Relaxed crystal structures

Ca2C (Pnma), relaxed in r2SCAN:
{"group": "Pnma", "cell": {"a": 6.675, "b": 4.35, "c": 7.871}, "sites": [["Ca", "4c", 0.0079, 0.25, 0.6578], ["Ca", "4c", 0.1376, 0.25, 0.093], ["C", "4c", 0.2495, 0.25, 0.4141]]}

CaNiC2 (P4/mmm), relaxed in r2SCAN:
{"group": "P4/mmm", "cell": {"a": 3.628, "c": 4.844}, "sites": [["Ca", "1d", 0.5, 0.5, 0.5], ["Ni", "1a", 0, 0, 0], ["C", "2g", 0, 0, 0.3682]]}

LiCa2C3H (P4/mbm), relaxed in r2SCAN:
{"group": "P4/mbm", "cell": {"a": 6.792, "c": 3.75}, "sites": [["Ca", "4g", 0.1815, 0.6815, 0], ["Li", "2b", 0, 0, 0.5], ["H", "2a", 0, 0, 0], ["C", "2c", 0, 0.5, 0.5], ["C", "4h", 0.3623, 0.8623, 0.5]]}

Ca3BC2H (P4/mmm), relaxed in r2SCAN:
{"group": "P4/mmm", "cell": {"a": 3.682, "c": 7.895}, "sites": [["Ca", "1a", 0, 0, 0], ["Ca", "2h", 0.5, 0.5, 0.3057], ["B", "1b", 0, 0, 0.5], ["C", "2g", 0, 0, 0.3141], ["H", "1c", 0.5, 0.5, 0]]}

Ca3C3O (P4/mmm), relaxed in r2SCAN:
{"group": "P4/mmm", "cell": {"a": 3.615, "c": 7.795}, "sites": [["Ca", "1a", 0, 0, 0], ["Ca", "2h", 0.5, 0.5, 0.2915], ["C", "1b", 0, 0, 0.5], ["C", "2g", 0, 0, 0.3284], ["O", "1c", 0.5, 0.5, 0]]}

Ca2BCN (Cm), relaxed in r2SCAN:
{"group": "Cm", "cell": {"a": 5.21, "b": 5.125, "c": 5.68, "beta": 108.27}, "sites": [["Ca", "2a", 0.68, 0, 0.29], ["Ca", "2a", 0.3311, 0, 0.7034], ["B", "2a", -0.0086, 0, -0.0224], ["C", "2a", 0.1633, 0, 0.2269], ["N", "2a", 0.8309, 0, 0.7319]]}

CaYBC2 (P21/m), relaxed in r2SCAN:
{"group": "P2_1/m", "cell": {"a": 5.182, "b": 5.131, "c": 5.921, "beta": 109.79}, "sites": [["Y", "2e", 0.4161, 0.25, 0.2858], ["Ca", "2e", 0.0766, 0.25, 0.695], ["B", "2e", 0.7323, 0.25, -0.0347], ["C", "2e", 0.8869, 0.25, 0.2184], ["C", "2e", 0.584, 0.25, 0.7053]]}

Ca3YBC5 (Pm), relaxed in r2SCAN:
{"group": "Pm", "cell": {"a": 5.323, "b": 5.228, "c": 5.461, "beta": 105.3}, "sites": [["Y", "1a", 0.675, 0, 0.285], ["Ca", "1a", 0.3093, 0, 0.7041], ["Ca", "1b", 0.1831, 0.5, 0.285], ["Ca", "1b", 0.8117, 0.5, 0.7198], ["B", "1a", 0.9897, 0, 0.98], ["C", "1a", 0.1806, 0, 0.2236], ["C", "1a", 0.8077, 0, 0.7293], ["C", "1b", 0.4958, 0.5, 0.0003], ["C", "1b", 0.6734, 0.5, 0.2274], ["C", "1b", 0.3216, 0.5, 0.7787]]}

LiCa2BC2 (P4/mbm), relaxed in r2SCAN:
{"group": "P4/mbm", "cell": {"a": 7.029, "c": 3.754}, "sites": [["Ca", "4g", 0.181, 0.681, 0], ["Li", "2b", 0, 0, 0.5], ["B", "2c", 0, 0.5, 0.5], ["C", "4h", 0.3558, 0.8558, 0.5]]}

CaAcBC2 (P21/m), relaxed in r2SCAN:
{"group": "P2_1/m", "cell": {"a": 5.704, "b": 5.557, "c": 5.883, "beta": 108.43}, "sites": [["Ac", "2e", 0.4157, 0.25, 0.2524], ["Ca", "2e", 0.0457, 0.25, 0.6769], ["B", "2e", 0.759, 0.25, 0.9735], ["C", "2e", 0.899, 0.25, 0.2253], ["C", "2e", 0.6017, 0.25, 0.7221]]}

Ca2CSb (I4/mmm), relaxed in r2SCAN:
{"group": "I4/mmm", "cell": {"a": 4.949, "c": 17.014}, "sites": [["Ca", "4c", 0, 0.5, 0], ["Ca", "4e", 0, 0, 0.1803], ["Sb", "4e", 0, 0, 0.3657], ["C", "4e", 0, 0, 0.037]]}

CaAlCH (P4/nmm), relaxed in r2SCAN:
{"group": "P4/nmm", "origin": 2, "cell": {"a": 3.604, "c": 7.933}, "sites": [["Ca", "2c", 0.25, 0.25, 0.1682], ["Al", "2b", 0.75, 0.25, 0.5], ["C", "2c", 0.25, 0.25, 0.6212], ["H", "2a", 0.75, 0.25, 0]]}

CaGaCH (P4/nmm), relaxed in r2SCAN:
{"group": "P4/nmm", "origin": 2, "cell": {"a": 3.603, "c": 8.069}, "sites": [["Ca", "2c", 0.25, 0.25, 0.1653], ["Ga", "2b", 0.75, 0.25, 0.5], ["C", "2c", 0.25, 0.25, 0.6404], ["H", "2a", 0.75, 0.25, 0]]}
